Relaxed surfaces of Pt4Si7 (R-3m)

Miller indices refer to the conventional cell with roughly a = 4.0 Å, c = 76.9 Å. A slab's termination, or an adsorbate's site, needn't be the most stable one. Unless it was free, the lattice is the bulk crystal's, which may come from another functional.

A (1 0 -1 28) slab (40 Pt and 70 Si atoms), relaxed in r2SCAN:
110
Lattice="3.9784 0 0 0 41.1137 0 0 0 24.4353" pbc="T T F"
Si 0 7.676 7.081
Si 1.989 17.788 7.123
Si 1.989 20.175 7.442
Si 1.989 23.204 7.527
Pt 0 21.715 7.614
Pt 0 16.55 7.711
Si 1.989 25.673 7.748
Si 1.989 14.987 7.797
Si 1.989 28.802 7.846
Pt 1.989 12.556 7.873
Pt 0 27.234 7.943
Si 1.989 31.325 7.953
Si 1.989 34.518 8.008
Si 1.989 37.147 8.075
Pt 1.989 7.808 8.219
Pt 0 32.895 8.165
Si 1.989 40.403 8.155
Si 1.989 1.994 8.305
Pt 0 38.79 8.308
Si 1.989 5.12 8.429
Pt 0 3.579 8.522
Si 0 12.056 8.871
Si 1.989 10.181 8.977
Si 0 20.02 9.326
Pt 1.989 18.643 9.429
Pt 0 14.527 9.605
Si 0 22.823 9.755
Si 0 25.708 9.802
Si 0 7.991 9.926
Pt 1.989 24.259 9.869
Si 0 28.495 9.99
Si 0 31.432 10.047
Si 0 17.054 10.085
Pt 1.989 29.952 10.119
Si 0 34.308 10.102
Pt 1.989 35.782 10.229
Si 0 37.27 10.152
Si 0 2.01 10.326
Si 0 40.161 10.252
Pt 1.989 0.508 10.382
Si 0 4.983 10.479
Pt 0 10.366 10.509
Pt 1.989 6.44 10.604
Si 1.989 14.828 10.922
Si 0 12.807 11.331
Pt 0 21.134 11.433
Pt 1.989 17.182 11.747
Si 1.989 22.593 11.747
Si 1.989 25.447 11.981
Pt 0 26.942 12.006
Si 1.989 28.422 12.04
Si 1.989 31.34 12.133
Si 1.989 10.656 12.227
Si 1.989 19.679 12.208
Pt 0 32.815 12.153
Si 1.989 34.292 12.179
Si 1.989 37.157 12.257
Pt 0 38.633 12.282
Si 1.989 40.108 12.302
Si 1.989 1.912 12.395
Pt 0 3.393 12.429
Si 1.989 4.887 12.454
Si 1.989 7.742 12.688
Pt 1.989 13.152 12.689
Pt 0 9.2 13.003
Si 0 17.527 13.104
Si 1.989 15.506 13.513
Pt 1.989 23.894 13.831
Pt 0 19.969 13.926
Si 0 25.351 13.956
Si 0 28.324 14.11
Pt 1.989 29.827 14.054
Si 0 31.287 14.183
Pt 1.989 35.666 14.206
Pt 1.989 0.382 14.316
Si 0 13.28 14.35
Si 0 34.178 14.283
Si 0 37.141 14.334
Si 0 1.839 14.445
Si 0 40.016 14.389
Si 0 22.344 14.51
Si 0 4.626 14.633
Pt 1.989 6.076 14.566
Si 0 7.511 14.68
Pt 0 15.807 14.83
Pt 1.989 11.692 15.006
Si 0 10.315 15.11
Si 1.989 20.154 15.458
Si 0 18.278 15.564
Pt 0 26.756 15.914
Si 1.989 25.215 16.006
Si 1.989 28.341 16.13
Pt 0 32.658 16.127
Pt 1.989 22.527 16.216
Si 1.989 31.045 16.28
Pt 0 38.553 16.27
Si 1.989 34.301 16.36
Si 1.989 36.931 16.427
Pt 0 3.1 16.492
Si 1.989 40.123 16.483
Si 1.989 1.533 16.589
Si 1.989 15.347 16.638
Pt 1.989 17.779 16.563
Si 1.989 4.662 16.687
Pt 0 13.784 16.724
Pt 0 8.62 16.821
Si 1.989 7.13 16.908
Si 1.989 10.159 16.993
Si 1.989 12.546 17.312
Si 0 22.658 17.355

A (1 0 -1 25) slab (40 Pt and 70 Si atoms), relaxed in r2SCAN with the first 44 atoms held:
110
Lattice="3.9784 0 0 -1.9892 38.4788 0 0 0 25.907" pbc="T T F"
Si 0 14.156 10.832
Pt 1.989 15.623 10.913
Si 1.989 31.056 10.866
Si 0 17.103 10.979
Si 0 19.873 11.324
Pt 1.989 21.326 11.422
Pt 0 35.236 11.357
Si 0 22.818 11.474
Pt 0 1.135 11.625
Si 0 28.775 11.698
Si 1.989 2.52 11.798
Si 0 25.592 11.815
Si 0 37.816 11.916
Pt 1.989 26.977 11.988
Si 1.989 5.295 12.139
Pt 0 6.787 12.191
Si 1.989 8.239 12.289
Pt 0 31.355 12.257
Si 1.989 11.009 12.634
Pt 0 12.489 12.7
Si 1.989 35.535 12.747
Si 1.989 13.956 12.781
Si 1.989 16.727 13.126
Pt 0 18.194 13.207
Si 0 33.627 13.16
Si 1.989 19.674 13.273
Si 1.989 22.444 13.618
Pt 0 23.896 13.716
Pt 1.989 37.807 13.65
Si 1.989 25.389 13.768
Pt 1.989 3.706 13.919
Si 1.989 31.346 13.991
Si 0 5.091 14.092
Si 1.989 28.163 14.109
Si 0 1.908 14.209
Pt 0 29.548 14.282
Si 0 7.865 14.433
Pt 1.989 9.358 14.485
Si 0 10.81 14.583
Pt 1.989 33.926 14.55
Si 0 13.58 14.928
Pt 1.989 15.06 14.994
Si 0 38.106 15.041
Si 0 16.527 15.075
Si 0 20.322 7.366
Si 1.989 3.317 7.565
Pt 1.989 21.696 7.554
Si 0 23.046 7.582
Si 1.989 0.318 7.664
Pt 0 1.854 7.734
Si 1.989 5.74 7.92
Si 1.989 8.851 8.136
Pt 0 7.311 8.164
Si 1.989 30.752 8.215
Si 1.989 11.401 8.436
Si 0 29.397 8.355
Si 1.989 14.507 8.626
Pt 0 12.969 8.715
Pt 0 27.108 8.704
Si 1.989 17.009 8.829
Pt 0 18.55 9.085
Si 1.989 20.011 9.246
Pt 1.989 32.935 9.252
Si 0 0.047 9.407
Pt 0 37.151 9.413
Si 1.989 23.035 9.536
Pt 0 24.443 9.644
Si 1.989 26.109 9.589
Si 1.989 35.432 9.589
Si 0 2.806 9.875
Si 0 5.675 9.925
Pt 1.989 4.217 9.991
Pt 1.989 28.868 9.993
Si 0 8.428 10.278
Pt 1.989 9.858 10.476
Si 0 11.328 10.454
Si 0 33.013 10.476
Pt 1.989 20.825 15.432
Si 1.989 36.149 15.431
Si 0 19.356 15.453
Si 0 22.255 15.63
Pt 1.989 1.815 15.914
Pt 1.989 26.467 15.916
Si 0 25.008 15.982
Si 0 27.877 16.032
Si 1.989 4.574 16.318
Pt 0 6.24 16.263
Si 0 33.73 16.318
Si 1.989 7.648 16.371
Si 0 30.637 16.5
Pt 1.989 32.011 16.494
Si 1.989 10.672 16.661
Pt 0 36.228 16.655
Pt 0 12.134 16.822
Si 1.989 13.675 17.078
Pt 0 3.575 17.203
Pt 0 17.714 17.192
Si 1.989 16.177 17.281
Si 1.989 19.282 17.471
Si 0 1.286 17.552
Pt 0 23.372 17.743
Si 0 38.411 17.692
Si 1.989 21.833 17.771
Si 1.989 24.944 17.987
Pt 0 28.829 18.173
Si 1.989 30.365 18.243
Si 0 7.638 18.325
Si 1.989 27.366 18.342
Pt 1.989 8.987 18.353
Si 0 10.362 18.541

A (1 0 -1 16) slab (32 Pt and 56 Si atoms), relaxed in r2SCAN with the first 39 atoms held:
88
Lattice="3.9784 0 0 0 31.5266 0 0 0 26.8644" pbc="T T F"
Pt 1.989 17.184 11.183
Pt 1.989 21.168 11.151
Si 0 11.032 11.355
Pt 1.989 28.765 11.355
Si 1.989 4.727 11.638
Si 0 30.161 11.768
Pt 0 6.141 12.037
Si 0 13.665 12.293
Si 1.989 23.563 12.26
Si 1.989 7.571 12.424
Pt 0 25.382 12.369
Si 1.989 19.204 12.56
Si 0 21.156 12.573
Si 0 1.263 12.709
Pt 1.989 14.978 12.765
Si 1.989 26.695 12.84
Si 0 16.797 12.874
Pt 1.989 2.693 13.097
Si 1.989 10.199 13.366
Si 0 4.107 13.496
Pt 0 11.595 13.778
Si 1.989 29.329 13.778
Pt 0 19.192 13.982
Pt 0 23.176 13.951
Si 1.989 13.04 14.155
Pt 0 30.774 14.155
Si 0 6.735 14.437
Si 1.989 0.643 14.567
Pt 1.989 8.149 14.836
Si 1.989 15.673 15.093
Si 0 25.572 15.06
Si 0 9.579 15.224
Pt 1.989 27.39 15.169
Si 0 21.212 15.36
Si 1.989 23.164 15.373
Si 1.989 3.271 15.509
Pt 0 16.986 15.564
Si 0 28.704 15.64
Si 1.989 18.805 15.673
Si 0 28.905 7.191
Pt 1.989 30.393 7.611
Si 0 0.31 7.834
Si 1.989 25.36 8.236
Pt 0 26.824 8.557
Si 0 2.633 8.741
Pt 0 19.46 8.684
Si 1.989 28.26 8.857
Pt 1.989 4.091 9.311
Si 0 21.785 9.508
Si 0 5.614 9.557
Si 1.989 11.646 9.641
Pt 1.989 23.452 9.688
Si 0 17.347 9.803
Si 1.989 19.203 9.808
Si 1.989 30.823 9.911
Pt 0 13.063 10.032
Si 0 24.784 9.986
Si 1.989 14.506 10.297
Pt 0 0.645 10.377
Si 0 8.037 10.384
Si 1.989 2.099 10.652
Pt 1.989 9.526 10.932
Si 0 27.333 10.948
Pt 0 4.761 15.929
Si 0 12.179 16.227
Si 1.989 6.258 16.482
Pt 1.989 13.625 16.49
Pt 1.989 21.098 16.638
Si 0 31.334 16.622
Pt 1.989 1.251 16.929
Si 0 14.972 16.907
Pt 1.989 25.21 16.86
Si 0 2.702 17.281
Si 1.989 8.668 17.312
Pt 0 10.186 17.563
Si 1.989 27.786 17.648
Pt 0 29.259 17.918
Si 0 17.526 17.968
Si 1.989 11.658 18.146
Si 1.989 23.055 18.073
Si 0 24.95 18.197
Pt 1.989 18.88 18.266
Si 1.989 30.687 18.302
Si 0 20.462 18.438
Si 1.989 13.953 19.045
Pt 0 15.408 19.221
Pt 0 22.791 19.197
Si 1.989 16.889 19.61

A (1 0 -1 16) slab (32 Pt and 56 Si atoms), relaxed in r2SCAN:
88
Lattice="3.9784 0 0 0 31.5266 0 0 0 28.7648" pbc="T T F"
Si 0 6.094 7.35
Pt 1.989 7.389 7.822
Si 0 8.704 8.167
Si 1.989 2.63 8.278
Pt 0 3.99 8.682
Si 1.989 5.389 9.111
Si 0 30.714 9.254
Pt 1.989 0.565 9.626
Si 0 1.962 10.056
Si 1.989 8.238 10.066
Pt 0 12.338 10.081
Si 0 14.655 10.172
Si 1.989 27.232 10.218
Si 1.989 16.017 10.257
Pt 0 9.563 10.507
Pt 0 28.665 10.596
Si 1.989 11.233 10.829
Si 0 4.726 11.02
Si 1.989 30.041 11.013
Si 0 23.734 11.283
Pt 1.989 6.14 11.483
Pt 1.989 13.826 11.611
Pt 1.989 25.218 11.603
Pt 1.989 17.963 11.744
Si 1.989 1.253 11.973
Si 0 7.599 11.954
Si 0 26.602 11.978
Pt 0 2.669 12.454
Si 1.989 20.224 12.702
Pt 0 21.843 12.74
Si 0 10.299 12.853
Si 1.989 15.815 12.885
Si 1.989 4.112 12.955
Si 0 17.876 13.003
Si 0 29.305 12.953
Si 1.989 23.186 13.052
Pt 1.989 11.664 13.346
Pt 1.989 30.737 13.417
Si 0 13.303 13.515
Si 0 0.634 13.923
Si 1.989 6.855 13.878
Si 1.989 25.825 13.968
Pt 0 15.766 14.21
Pt 0 8.271 14.373
Pt 0 27.272 14.392
Pt 0 19.777 14.555
Si 0 3.383 14.841
Si 1.989 9.718 14.797
Si 1.989 28.688 14.887
Si 0 22.24 15.25
Pt 1.989 4.806 15.348
Pt 1.989 23.879 15.419
Si 1.989 12.357 15.713
Si 0 6.237 15.812
Si 0 17.667 15.762
Si 1.989 31.43 15.81
Si 1.989 19.728 15.88
Si 0 25.244 15.912
Pt 0 13.7 16.025
Si 1.989 15.319 16.063
Pt 0 1.348 16.311
Si 1.989 2.763 16.791
Si 0 8.941 16.787
Si 0 27.944 16.811
Pt 1.989 17.58 17.02
Pt 1.989 10.324 17.162
Pt 1.989 21.717 17.154
Pt 1.989 29.403 17.282
Si 0 11.809 17.481
Si 0 30.817 17.745
Si 1.989 5.502 17.752
Si 1.989 24.31 17.936
Pt 0 6.878 18.169
Pt 0 25.98 18.258
Si 1.989 8.311 18.547
Si 1.989 19.526 18.508
Si 0 20.888 18.592
Si 0 2.054 18.709
Pt 0 23.204 18.684
Si 1.989 27.305 18.699
Pt 1.989 3.451 19.138
Si 0 4.829 19.511
Si 1.989 30.154 19.654
Pt 0 0.026 20.082
Si 1.989 1.387 20.487
Si 0 26.839 20.598
Pt 1.989 28.154 20.943
Si 0 29.449 21.414

A (0 1 -1 26) slab (40 Pt and 70 Si atoms), relaxed in r2SCAN with the first 50 atoms held:
110
Lattice="3.9784 0 0 0 39.3432 0 0 0 28.1713" pbc="T T F"
Si 0 10.932 11.627
Si 1.989 21.514 11.614
Si 0 32.091 11.597
Si 1.989 12.841 12.088
Si 0 23.419 12.071
Si 1.989 34 12.058
Pt 1.989 19.174 12.414
Pt 0 29.727 12.368
Pt 0 8.673 12.521
Pt 1.989 4.29 12.704
Si 0 14.916 12.743
Si 1.989 25.497 12.729
Si 0 2.873 12.815
Si 0 6.009 12.943
Si 0 36.309 12.985
Si 0 0.102 13.113
Si 1.989 16.821 13.199
Si 0 27.401 13.185
Pt 1.989 38.027 13.224
Pt 0 33.645 13.407
Pt 1.989 23.144 13.514
Pt 0 12.591 13.56
Si 1.989 29.477 13.84
Si 1.989 8.317 13.87
Si 0 18.899 13.857
Si 0 10.226 14.331
Si 1.989 20.804 14.314
Si 0 31.385 14.301
Pt 1.989 27.112 14.611
Pt 0 16.559 14.657
Pt 1.989 6.058 14.764
Pt 0 1.675 14.947
Si 1.989 12.301 14.986
Si 0 22.882 14.972
Si 1.989 0.258 15.058
Si 1.989 3.394 15.186
Si 1.989 33.694 15.229
Si 0 14.206 15.442
Si 1.989 24.786 15.429
Si 1.989 36.83 15.356
Pt 0 35.412 15.468
Pt 1.989 31.03 15.651
Pt 1.989 9.976 15.803
Pt 0 20.529 15.757
Si 0 5.702 16.113
Si 1.989 16.284 16.101
Si 0 26.862 16.084
Si 1.989 28.77 16.545
Si 1.989 7.611 16.575
Si 0 18.189 16.558
Si 0 36.903 7.172
Si 1.989 38.352 7.558
Pt 0 34.682 8.191
Si 1.989 30.688 8.343
Si 0 32.196 8.287
Si 0 2.196 8.688
Pt 1.989 3.67 8.813
Si 0 5.144 8.771
Pt 0 38.916 8.847
Pt 1.989 28.326 9.189
Si 1.989 34.597 9.424
Si 0 24.162 9.456
Si 1.989 25.824 9.568
Si 0 36.589 9.76
Pt 0 21.781 10.345
Pt 1.989 32.322 10.283
Si 0 28.012 10.413
Si 1.989 5.421 10.52
Pt 0 6.8 10.527
Pt 1.989 10.889 10.518
Si 1.989 17.617 10.513
Si 0 19.264 10.58
Si 1.989 8.454 10.718
Si 1.989 38.875 10.666
Si 1.989 2.611 10.908
Si 1.989 29.956 10.936
Pt 0 1.225 11.035
Pt 1.989 36.293 11.135
Pt 0 25.77 11.387
Pt 1.989 15.258 11.472
Pt 0 24.445 16.7
Pt 1.989 13.933 16.784
Pt 0 3.409 17.036
Pt 1.989 38.478 17.137
Si 0 9.746 17.236
Si 0 37.092 17.263
Si 0 0.828 17.505
Si 0 31.249 17.453
Si 1.989 20.439 17.591
Pt 1.989 32.903 17.644
Si 0 22.086 17.658
Pt 0 28.814 17.653
Si 0 34.281 17.652
Si 1.989 11.691 17.759
Pt 1.989 17.922 17.826
Pt 0 7.38 17.888
Si 1.989 3.113 18.411
Si 0 13.878 18.603
Si 0 5.106 18.748
Si 1.989 15.541 18.716
Pt 0 11.377 18.982
Pt 1.989 0.786 19.324
Si 1.989 34.558 19.4
Pt 0 36.033 19.358
Si 1.989 37.507 19.483
Si 0 9.015 19.828
Si 1.989 7.507 19.885
Pt 1.989 5.02 19.98
Si 0 1.351 20.614
Si 1.989 2.8 21

A (01-15) slab (32 Pt and 56 Si atoms), relaxed in r2SCAN:
88
Lattice="3.9784 0 0 1.9892 26.2536 0 0 0 27.6728" pbc="T T F"
Si 3.978 7.138 7.302
Si 1.989 24.937 7.443
Si 1.989 5.714 7.654
Si 3.978 23.48 7.653
Pt 3.978 1.084 7.975
Pt 3.978 21.089 8.059
Si 3.978 3.531 8.268
Si 3.978 11.864 8.327
Si 1.989 15.543 8.444
Pt 1.989 8.046 8.601
Pt 3.978 14.153 9.022
Si 1.989 1.775 9.082
Pt 1.989 10.711 9.139
Si 1.989 21.241 9.179
Pt 3.978 16.816 9.499
Si 3.978 19.212 9.624
Pt 1.989 4.195 9.732
Si 3.978 9.13 9.694
Pt 1.989 23.705 9.675
Si 1.989 13.033 9.752
Si 1.989 26.115 9.956
Si 1.989 6.575 10.391
Si 1.989 17.437 10.656
Si 3.978 24.207 10.891
Si 3.978 4.858 11.018
Pt 1.989 19.816 11.197
Pt 1.989 0.431 11.277
Si 3.978 14.998 11.391
Si 1.989 10.995 11.503
Pt 3.978 7.223 11.639
Si 1.989 22.262 11.633
Si 1.989 2.855 11.768
Pt 1.989 13.328 12.192
Pt 3.978 9.881 12.296
Si 3.978 20.379 12.477
Si 3.978 1.028 12.63
Pt 1.989 16.027 12.694
Si 1.989 8.232 13.007
Si 3.978 12.233 12.965
Pt 3.978 22.842 12.978
Pt 3.978 3.482 13.1
Si 1.989 18.384 13.233
Si 3.978 25.314 13.352
Si 3.978 5.907 13.672
Si 3.978 16.579 14
Si 1.989 23.426 14.321
Si 1.989 4.102 14.44
Pt 3.978 19.003 14.572
Si 3.978 10.252 14.707
Si 1.989 14.254 14.666
Pt 1.989 25.897 14.695
Pt 1.989 6.459 14.979
Si 3.978 21.458 15.043
Si 3.978 2.106 15.196
Pt 3.978 12.605 15.376
Pt 1.989 9.157 15.481
Si 1.989 19.631 15.905
Si 1.989 0.223 16.04
Pt 3.978 15.263 16.034
Si 1.989 11.49 16.17
Si 3.978 7.488 16.281
Pt 1.989 22.054 16.396
Pt 1.989 2.669 16.476
Si 3.978 17.627 16.655
Si 1.989 24.532 16.782
Si 1.989 5.048 17.016
Si 1.989 15.91 17.282
Si 3.978 22.624 17.716
Si 1.989 9.453 17.921
Pt 1.989 18.291 17.941
Si 3.978 3.273 18.049
Si 3.978 13.356 17.979
Pt 3.978 25.034 17.997
Pt 3.978 5.67 18.174
Si 1.989 1.244 18.493
Pt 1.989 11.775 18.533
Si 1.989 20.711 18.591
Pt 3.978 8.333 18.65
Pt 1.989 14.439 19.072
Si 1.989 6.943 19.228
Si 3.978 10.622 19.346
Si 3.978 18.954 19.405
Pt 3.978 1.397 19.614
Pt 3.978 21.402 19.697
Si 1.989 16.771 20.019
Si 1.989 25.259 20.02
Si 3.978 23.802 20.23
Si 3.978 15.348 20.371

A (0 1 -1 23) slab (40 Pt and 70 Si atoms), relaxed in r2SCAN with the first 40 atoms held:
110
Lattice="3.9784 0 0 1.9892 36.7968 0 0 0 25.8938" pbc="T T F"
Si 1.989 12.348 10.845
Si 1.989 15.486 10.781
Pt 3.978 14.078 10.979
Si 3.978 23.732 11.036
Si 3.978 1.54 11.248
Pt 1.989 32.006 11.32
Pt 1.989 9.715 11.429
Si 1.989 25.666 11.38
Si 1.989 3.469 11.588
Si 3.978 27.777 11.907
Si 3.978 5.58 12.115
Pt 3.978 21.532 12.066
Si 1.989 29.706 12.247
Pt 1.989 36.036 12.176
Si 1.989 7.514 12.459
Pt 1.989 17.169 12.516
Si 3.978 15.76 12.714
Si 3.978 18.898 12.65
Si 3.978 31.82 12.777
Pt 3.978 25.506 12.865
Pt 3.978 3.267 13.029
Si 1.989 33.75 13.117
Si 3.978 9.875 13.244
Si 3.978 13.013 13.18
Pt 1.989 11.604 13.377
Si 1.989 21.259 13.435
Si 3.978 35.864 13.647
Pt 3.978 29.533 13.718
Pt 3.978 7.241 13.828
Si 3.978 23.192 13.779
Si 3.978 0.996 13.986
Si 1.989 25.304 14.306
Si 1.989 3.107 14.514
Pt 1.989 19.058 14.465
Si 3.978 27.233 14.645
Pt 3.978 33.563 14.574
Si 3.978 5.041 14.858
Pt 3.978 14.695 14.915
Si 1.989 16.425 15.049
Si 1.989 13.287 15.112
Si 3.979 32.561 7.222
Si 1.99 33.998 7.222
Si 3.978 10.318 7.32
Si 3.98 1.234 7.636
Si 1.99 11.728 7.713
Si 3.979 20.27 7.768
Pt 3.98 25.599 7.834
Pt 3.979 3.586 7.957
Si 3.978 23.211 8.026
Si 3.98 36.785 8.029
Pt 1.99 21.613 8.079
Si 3.978 17.919 8.304
Pt 3.978 30.382 8.287
Pt 3.98 8.21 8.483
Si 3.979 14.961 8.627
Pt 1.989 16.461 8.596
Si 3.978 27.989 8.738
Si 1.99 26.25 8.762
Si 1.99 4.062 8.992
Si 3.979 5.833 8.957
Pt 3.98 12.294 8.959
Pt 3.979 34.497 8.956
Si 1.989 30.186 9.492
Si 1.99 8.004 9.719
Pt 1.989 23.882 9.71
Pt 1.989 1.72 9.901
Si 3.978 32.217 9.858
Si 3.978 10.064 10.036
Pt 3.978 19.578 10.204
Si 1.989 18.187 10.256
Si 1.99 34.31 10.338
Si 1.989 21.28 10.427
Pt 1.989 27.959 10.473
Pt 1.99 5.777 10.696
Si 3.978 36.215 10.688
Pt 1.989 22.996 15.197
Si 1.989 29.355 15.206
Pt 1.99 0.814 15.421
Si 1.989 7.492 15.466
Si 1.99 10.586 15.638
Si 3.978 31.26 15.556
Pt 3.979 9.195 15.689
Si 3.978 18.709 15.858
Pt 1.989 27.053 15.992
Si 1.989 33.352 16.036
Pt 1.989 4.891 16.184
Si 1.988 20.769 16.174
Si 3.979 35.384 16.401
Pt 3.977 16.479 16.935
Si 3.978 22.939 16.936
Si 1.988 24.711 16.901
Pt 1.989 31.073 16.938
Si 1.988 2.523 17.132
Si 3.978 0.784 17.155
Pt 1.989 12.312 17.298
Si 3.978 13.812 17.266
Pt 3.977 20.563 17.411
Si 3.978 10.854 17.59
Pt 1.99 35.187 17.607
Pt 1.989 7.16 17.814
Si 3.979 5.562 17.867
Pt 3.977 25.187 17.937
Si 1.988 28.785 17.864
Pt 3.977 3.174 18.06
Si 3.978 8.503 18.126
Si 1.988 17.045 18.181
Si 3.977 27.539 18.258
Si 3.979 18.455 18.574
Si 3.978 31.572 18.671
Si 1.988 33.008 18.672

A (0 1 -1 20) slab (40 Pt and 70 Si atoms), relaxed in r2SCAN with the first 48 atoms held:
110
Lattice="3.9784 0 0 0 34.4072 0 0 0 28.6438" pbc="T T F"
Pt 0 17.37 11.663
Si 0 27.683 11.654
Pt 1.989 5.537 11.851
Si 1.989 29.631 11.859
Pt 0 21.39 12.182
Si 0 31.777 12.24
Pt 1.989 13.049 12.416
Si 0 14.784 12.429
Si 1.989 33.725 12.445
Si 0 11.658 12.711
Si 0 1.461 12.823
Pt 0 25.467 12.753
Si 1.989 3.414 13.032
Si 1.989 17.193 13.047
Si 0 19.146 13.255
Pt 0 29.547 13.326
Si 0 8.949 13.368
Si 0 5.823 13.65
Si 1.989 21.289 13.634
Pt 1.989 7.558 13.663
Si 0 23.237 13.838
Pt 0 33.624 13.896
Pt 1.989 15.07 14.228
Si 1.989 25.383 14.22
Pt 0 3.237 14.416
Si 0 27.331 14.424
Pt 1.989 19.09 14.747
Si 1.989 29.477 14.806
Pt 0 10.749 14.981
Si 1.989 12.484 14.994
Si 0 31.425 15.01
Si 1.989 9.358 15.276
Pt 1.989 23.167 15.318
Si 1.989 33.568 15.389
Si 0 1.114 15.597
Si 0 14.893 15.612
Si 1.989 16.846 15.82
Si 1.989 6.649 15.933
Pt 1.989 27.247 15.891
Si 1.989 3.523 16.215
Pt 0 5.258 16.228
Si 0 18.989 16.199
Si 1.989 20.937 16.403
Pt 1.989 31.324 16.462
Pt 0 12.77 16.793
Si 0 23.083 16.785
Pt 1.989 0.937 16.981
Si 1.989 25.031 16.989
Si 1.989 3.068 7.067
Si 0 1.674 7.311
Si 0 5.961 7.612
Si 1.989 7.34 7.942
Si 0 13.404 8.373
Pt 0 33.939 8.508
Pt 1.989 11.941 8.626
Si 0 10.489 8.73
Pt 0 3.792 8.821
Si 0 31.511 8.879
Si 1.989 30.072 9.098
Pt 0 7.891 9.297
Pt 1.989 19.183 9.486
Si 1.989 34.001 9.727
Si 0 1.569 9.877
Pt 0 15.232 9.941
Si 1.989 16.809 9.87
Pt 1.989 23.715 9.894
Si 1.989 13.871 10.106
Si 1.989 3.768 10.206
Pt 1.989 27.927 10.312
Si 0 5.692 10.401
Si 1.989 21.424 10.513
Si 0 19.576 10.574
Si 1.989 11.167 10.848
Pt 1.989 31.862 10.892
Si 1.989 8.071 11.037
Si 0 23.624 11.077
Pt 0 9.827 11.173
Si 1.989 25.696 11.207
Pt 1.989 1.542 11.329
Pt 0 16.765 17.315
Si 0 27.019 17.437
Pt 1.989 8.48 17.471
Si 0 10.236 17.607
Si 1.989 29.091 17.566
Si 0 7.14 17.795
Pt 0 20.853 17.752
Si 0 31.29 18.131
Si 1.989 33.138 18.069
Si 1.989 12.615 18.242
Pt 0 24.788 18.331
Si 0 14.54 18.438
Si 0 4.437 18.538
Pt 1.989 3.075 18.702
Si 0 1.498 18.773
Si 1.989 16.738 18.767
Pt 0 28.999 18.75
Si 0 18.714 18.917
Pt 0 33.531 19.157
Pt 1.989 10.416 19.347
Si 0 22.643 19.545
Pt 1.989 14.516 19.823
Si 1.989 21.203 19.765
Si 1.989 7.818 19.914
Pt 0 6.367 20.017
Pt 1.989 18.775 20.136
Si 1.989 4.903 20.271
Si 0 10.967 20.702
Si 1.989 12.346 21.032
Si 1.989 16.633 21.333
Si 0 15.239 21.577

A (01-12) slab (32 Pt and 56 Si atoms), relaxed in r2SCAN with the first 56 atoms held:
88
Lattice="3.9784 0 0 0 25.7206 0 0 0 31.7463" pbc="T T F"
Pt 1.989 1.19 11.45
Si 1.989 3.703 11.676
Si 0 17.462 11.756
Pt 0 19.999 11.984
Si 1.989 9.329 12.18
Si 0 22.47 12.205
Si 0 2.02 12.678
Si 1.989 15.161 12.703
Pt 0 4.491 12.899
Si 0 7.028 13.127
Si 1.989 20.787 13.207
Pt 1.989 23.299 13.433
Si 0 11.356 13.515
Si 1.989 0.073 13.656
Pt 0 13.764 13.731
Pt 0 16.467 13.973
Si 1.989 5.339 14.128
Si 0 18.843 14.186
Pt 1.989 7.715 14.342
Pt 1.989 10.419 14.584
Si 0 24.11 14.658
Si 1.989 12.826 14.8
Pt 0 0.883 14.882
Si 0 3.395 15.107
Si 1.989 17.154 15.188
Pt 1.989 19.692 15.415
Si 0 9.021 15.612
Si 1.989 22.162 15.637
Si 1.989 1.713 16.109
Si 0 14.854 16.135
Pt 1.989 4.183 16.331
Si 1.989 6.72 16.558
Si 0 20.479 16.639
Si 1.989 11.049 16.947
Pt 0 22.992 16.864
Si 0 25.486 17.088
Pt 1.989 13.456 17.162
Pt 1.989 16.16 17.405
Si 0 5.031 17.56
Si 1.989 18.536 17.618
Pt 0 7.407 17.773
Pt 0 10.111 18.016
Si 1.989 23.802 18.09
Si 0 12.518 18.231
Pt 1.989 0.575 18.314
Si 1.989 3.088 18.539
Si 0 16.847 18.619
Pt 0 19.384 18.847
Si 1.989 8.713 19.043
Si 0 21.854 19.068
Si 0 1.405 19.541
Si 1.989 14.546 19.566
Pt 0 3.875 19.763
Si 0 6.413 19.99
Si 1.989 20.172 20.071
Pt 1.989 22.684 20.296
Si 0 19.35 7.503
Pt 0 16.94 7.661
Si 1.989 17.73 8.471
Pt 1.989 20.263 8.581
Si 1.989 22.714 8.829
Si 0 15.306 9.475
Si 0 21.132 9.752
Pt 0 23.6 10.013
Si 0 0.331 10.277
Si 1.989 11.599 10.255
Pt 1.989 13.999 10.402
Pt 1.989 16.73 10.722
Si 1.989 19.148 10.777
Si 1.989 24.445 11.194
Pt 0 10.534 11.308
Si 0 12.997 11.364
Si 0 10.877 20.382
Pt 0 13.341 20.438
Si 1.989 25.15 20.552
Si 1.989 4.726 20.969
Pt 1.989 7.144 21.025
Pt 1.989 9.876 21.345
Si 1.989 12.276 21.491
Si 0 23.544 21.47
Pt 0 0.274 21.733
Si 0 2.743 21.994
Si 0 8.568 22.272
Si 1.989 1.16 22.917
Pt 1.989 3.612 23.165
Si 1.989 6.145 23.275
Pt 0 6.935 24.085
Si 0 4.525 24.243
